Relaxed surfaces of Au2ScLuS4 (Pmc21)

Miller indices refer to the conventional cell with roughly a = 3.9 Å, b = 7.1 Å, c = 12.6 Å. A slab's termination, or an adsorbate's site, needn't be the most stable one. Unless it was free, the lattice is the bulk crystal's, which may come from another functional.

A (001) slab (4 Au, 2 Lu, 8 S and 2 Sc atoms), relaxed in r2SCAN with the first 7 atoms held:
16
Lattice="3.9109 0 0 0 7.1211 0 0 0 26.4932" pbc="T T F"
S 1.955 3.49 10.762
Sc 0 1.861 11.499
Au 1.955 5.442 12.027
S 1.955 0.551 12.634
S 0 2.96 13.859
Au 0 5.173 14.499
Lu 1.955 1.657 15.126
S 0 4.447 7.507
Au 0 2.302 8.415
Lu 1.955 5.405 8.928
S 0 0.221 9.469
S 0 7.059 15.797
S 1.955 3.478 17.174
Sc 0 5.321 17.637
Au 1.955 1.38 18.186
S 1.955 6.299 18.918

A (110) slab (12 Au, 6 Lu, 24 S and 6 Sc atoms), relaxed in r2SCAN:
48
Lattice="8.1243 0 0 0 12.4783 0 0 0 25.5922" pbc="T T F"
S 6.421 8.927 7.824
S 2.196 9.819 7.9
Lu 4.078 8.125 8.749
S 0.647 0.637 8.843
Sc 8.068 10.613 8.797
Au 7.949 7.537 8.854
Au 3.793 11.181 8.858
S 4.765 5.519 9.007
S 1.862 6.729 9.622
S 5.853 11.918 9.629
Au 2.558 1.315 9.963
Au 6.734 4.891 10.055
Lu 6.943 1.796 10.297
Sc 2.92 4.53 10.427
S 4.341 2.443 11
S 0.431 3.811 11.091
S 4.385 8.841 11.229
S 0.171 9.917 11.215
Au 6.04 7.391 11.912
Sc 5.962 10.774 11.939
Au 1.899 11.279 11.908
Lu 1.947 8.048 11.957
S 6.996 0.567 12.58
S 2.98 5.655 12.654
S 3.855 11.895 12.939
S 7.963 6.806 13.012
Lu 4.889 1.809 13.635
Au 0.796 1.152 13.68
Sc 0.874 4.535 13.653
Au 4.936 5.04 13.685
S 2.45 2.602 14.363
S 6.664 3.677 14.377
S 6.405 10.05 14.501
S 2.495 8.682 14.592
Sc 3.916 10.769 15.166
Lu 8.017 8.035 15.296
Au 0.102 11.13 15.537
Au 4.278 7.554 15.629
S 4.974 0.49 15.97
S 0.983 5.678 15.963
S 2.07 11.758 16.585
Au 7.011 1.298 16.738
Au 3.043 4.942 16.734
S 6.188 6.876 16.749
Lu 2.757 1.886 16.843
Sc 6.892 4.374 16.795
S 4.64 3.579 17.692
S 0.414 2.688 17.768

A (111) slab (16 Au, 8 Lu, 32 S and 8 Sc atoms), relaxed in r2SCAN with the first 28 atoms held:
64
Lattice="8.1243 0 0 1.8826 12.9406 0 0 0 28.6716" pbc="T T F"
S 2.117 8.705 12.003
Au 4.534 12.548 12.122
Lu 6.753 0.206 12.309
S 4.818 4.102 12.277
Au 7.949 6.035 12.278
Lu 3.848 6.645 12.423
Sc 2.727 2.72 13.02
S 1.764 5.136 13.135
Sc 7.873 9.17 13.096
Au 6.772 3.232 13.151
Au 3.829 9.676 13.245
S 4.301 0.667 13.352
S 0.359 1.763 13.722
S 8.836 11.305 14.231
S 5.783 9.977 14.441
S 4.417 6.666 15.067
S 8.359 7.797 15.309
Au 2.652 11.64 15.428
S 2.935 3.194 15.582
Au 6.067 5.127 15.583
Lu 6.753 12.239 15.614
Lu 1.966 5.737 15.729
Sc 0.845 1.812 16.326
S 8.006 4.228 16.441
Sc 5.991 8.262 16.401
Au 4.889 2.324 16.456
Au 1.946 8.768 16.55
S 4.301 12.7 16.658
S 2.336 0.679 7.45
S 8.23 8.558 8.459
S 6.549 5.057 8.73
Au 4.194 1.019 8.755
S 4.042 9.506 8.799
Au 1.663 6.994 9.139
Lu 5.865 7.612 9.238
Lu 0.796 1.325 9.258
Au 8.486 4.303 9.728
Sc 4.743 3.668 9.811
S 3.688 6.055 9.779
Sc 1.747 9.865 9.835
S 6.212 1.494 9.896
Au 5.699 10.54 10.044
S 2.196 3.049 10.514
S 2.599 12.21 10.86
S 7.717 10.891 11.134
S 6.289 7.569 11.826
S 6.624 0.863 16.915
S 6.881 10.39 17.58
S 3.91 9.111 17.743
S 2.579 5.326 18.313
S 6.501 6.981 18.744
Au 8.868 10.777 18.717
S 1.026 2.285 18.893
Lu 4.724 11.495 18.906
Lu 8.07 4.749 18.974
Au 4.412 4.089 19.083
Sc 3.857 7.16 19.327
Sc 6.972 0.835 19.429
Au 3.075 1.426 19.557
Au 8.558 7.584 19.77
S 2.335 11.89 19.976
S 6.29 3.249 20.124
S 6.583 12.852 20.19
S 2.369 7.909 20.984

A (100) slab (12 Au, 6 Lu, 24 S and 6 Sc atoms), relaxed in r2SCAN with the first 16 atoms held:
48
Lattice="7.1211 0 0 0 12.4783 0 0 0 25.0172" pbc="T T F"
S 2.96 0.579 11.531
Au 5.173 1.219 11.531
S 7.055 2.566 11.531
Sc 5.26 4.458 11.531
S 4.161 6.818 11.531
Au 1.948 7.458 11.531
S 0.067 8.806 11.531
Sc 1.861 10.697 11.531
Lu 1.657 1.846 13.486
S 3.632 3.721 13.486
Au 1.679 4.986 13.486
S 6.57 5.593 13.486
Lu 5.464 8.085 13.486
S 3.49 9.96 13.486
Au 5.442 11.225 13.486
S 0.551 11.832 13.486
S 2.769 0.465 7.373
S 4.352 6.704 7.373
Au 4.877 1.388 7.62
S 6.829 2.643 7.594
Au 2.244 7.627 7.62
S 0.292 8.882 7.594
Sc 5.208 4.46 7.986
Sc 1.913 10.699 7.986
Lu 1.573 1.796 9.37
Lu 5.548 8.035 9.37
Au 1.731 5.012 9.613
Au 5.39 11.252 9.613
S 3.584 3.644 9.672
S 6.636 5.623 9.651
S 3.537 9.883 9.672
S 0.485 11.863 9.651
S 3.014 0.557 15.419
S 7.027 2.6 15.416
S 4.107 6.796 15.419
S 0.094 8.839 15.416
Au 5.235 1.15 15.464
Au 1.886 7.389 15.464
Sc 5.183 4.482 15.604
Sc 1.938 10.721 15.604
Lu 1.604 1.799 17.158
Lu 5.517 8.038 17.158
S 3.421 3.63 17.337
S 3.7 9.869 17.337
Au 1.448 4.854 17.372
Au 5.673 11.093 17.372
S 6.408 5.644 17.592
S 0.713 11.884 17.592
